Relaxed structures: P63mc AlN(10-10) on Fm-3m NaF(100)

2 cells of AlN(10-10) on 3 of NaF(100), with [1-210] along [011]; the film is strained by +3.6% and −3.0% in the plane and −0.3% along its normal. The learned potential PET-MAD placed the film on the substrate, for up to three pairs of terminations. DFT then relaxed up to 6 Å on each side of the interface, with the rest of the substrate held and the rest of the film rigid, and the same atoms of each slab alone.

The interface (28 Al, 24 F, 28 N and 24 Na atoms), relaxed in r2SCAN+rVV10:
104
Lattice="3.2144 0 0 0 9.6432 0 0 0 50.4" pbc="T T F"
F 0.002 3.213 7.52
F 0.002 6.427 7.52
F 0.002 9.641 7.52
Na 1.608 1.605 7.556
Na 1.608 4.819 7.556
Na 1.608 8.033 7.556
Na 0.006 0.003 9.83
F 1.615 1.611 9.836
Na 0.006 3.217 9.83
F 1.615 4.825 9.836
Na 0.006 6.432 9.83
F 1.615 8.04 9.836
F 0 0 12.125
Na 1.607 1.607 12.125
F 0 3.214 12.125
Na 1.607 4.822 12.125
F 0 6.429 12.125
Na 1.607 8.036 12.125
Na 0 0 14.397
F 1.607 1.607 14.397
Na 0 3.214 14.397
F 1.607 4.822 14.397
Na 0 6.429 14.397
F 1.607 8.036 14.397
F 0 0 16.67
Na 1.607 1.607 16.67
F 0 3.214 16.67
Na 1.607 4.822 16.67
F 0 6.429 16.67
Na 1.607 8.036 16.67
F 1.608 4.806 18.882
Na 0.001 6.471 18.948
F 1.608 1.548 19.015
Na 0.001 3.186 18.951
F 1.608 8.083 18.998
Na 0.001 9.611 18.984
Na 1.608 4.873 21.067
F 0.001 6.498 21.149
F 0.001 3.107 21.208
Na 1.609 1.574 21.328
Na 1.608 7.943 21.589
F 0.002 0.013 21.817
F 1.609 4.838 23.112
Na 0.002 3.462 23.506
Na 0.002 5.957 24.089
Na 0.005 0.166 24.201
F 1.61 2.145 24.335
F 1.609 7.507 24.273
N 1.611 4.619 26.025
Al 1.61 2.792 26.112
Al 1.611 7.713 26.108
N 1.611 9.527 26.115
N 0.004 7.052 26.821
N 0.003 2.244 26.89
Al 0.004 5.13 26.855
Al 0.004 0.367 26.956
Al 0.004 2.788 28.711
N 0.004 4.666 28.715
Al 0.003 7.575 28.689
N 0.003 9.459 28.752
Al 1.61 0.349 29.585
N 1.611 2.241 29.561
Al 1.611 5.175 29.568
N 1.611 7.06 29.551
Al 1.611 2.766 31.376
N 1.611 4.652 31.387
Al 1.611 7.587 31.376
N 1.611 9.474 31.387
N 0.004 2.242 32.244
N 0.004 7.064 32.244
Al 0.003 0.355 32.255
Al 0.003 5.177 32.255
Al 0.004 2.766 34.055
N 0.004 4.652 34.066
Al 0.004 7.587 34.055
N 0.004 9.474 34.066
Al 1.61 0.355 34.934
N 1.611 2.242 34.923
Al 1.61 5.177 34.934
N 1.611 7.064 34.923
Al 1.611 2.766 36.733
N 1.611 4.652 36.745
Al 1.611 7.587 36.733
N 1.611 9.474 36.745
Al 0.003 0.355 37.613
N 0.004 2.242 37.602
Al 0.003 5.177 37.613
N 0.004 7.064 37.602
Al 0.003 2.754 39.419
N 0.003 4.646 39.427
Al 0.003 7.576 39.419
N 0.003 9.468 39.427
Al 1.61 0.364 40.247
Al 1.61 5.186 40.247
N 1.61 2.242 40.273
N 1.61 7.064 40.273
N 1.61 4.63 42.104
N 1.61 9.452 42.104
Al 1.61 2.741 42.159
Al 1.61 7.562 42.159
Al 0.002 0.465 42.72
Al 0.002 5.286 42.72
N 0.003 2.225 42.906
N 0.003 7.046 42.906

The strained slab of P63mc AlN(10-10) alone (28 Al and 28 N atoms), relaxed in r2SCAN+rVV10:
56
Lattice="3.2144 0 0 0 9.6432 0 0 0 30.24" pbc="T T F"
N 1.612 4.614 6.709
N 1.612 9.436 6.709
Al 1.612 2.855 6.893
Al 1.612 7.676 6.893
Al 0.005 0.31 7.45
Al 0.005 5.132 7.45
N 0.005 2.197 7.516
N 0.005 7.019 7.516
N 0.005 4.634 9.339
N 0.005 9.455 9.339
Al 0.005 2.758 9.361
Al 0.005 7.579 9.361
Al 1.612 0.326 10.187
N 1.612 2.218 10.187
Al 1.612 5.148 10.188
N 1.612 7.04 10.187
Al 1.613 2.748 12.001
N 1.613 4.635 12.012
Al 1.613 7.57 12.001
N 1.613 9.456 12.012
Al 0.005 0.338 12.881
N 0.005 2.224 12.869
Al 0.005 5.159 12.881
N 0.005 7.046 12.869
Al 0.005 2.748 14.68
N 0.005 4.635 14.691
Al 0.005 7.57 14.68
N 0.005 9.456 14.691
N 1.613 2.224 15.548
N 1.613 7.046 15.548
Al 1.612 0.338 15.56
Al 1.612 5.159 15.56
Al 1.613 2.748 17.359
N 1.613 4.635 17.37
Al 1.613 7.57 17.359
N 1.613 9.456 17.37
Al 0.005 0.338 18.238
N 0.005 2.224 18.227
Al 0.005 5.159 18.238
N 0.005 7.046 18.227
Al 0.005 2.737 20.044
Al 0.005 7.558 20.044
N 0.005 4.629 20.052
N 0.005 9.45 20.052
Al 1.612 0.347 20.872
N 1.612 2.225 20.899
Al 1.612 5.169 20.872
N 1.612 7.046 20.899
N 1.611 4.613 22.729
N 1.611 9.434 22.729
Al 1.612 2.724 22.784
Al 1.612 7.545 22.784
Al 0.004 0.448 23.345
Al 0.004 5.269 23.345
N 0.004 2.207 23.532
N 0.004 7.029 23.532
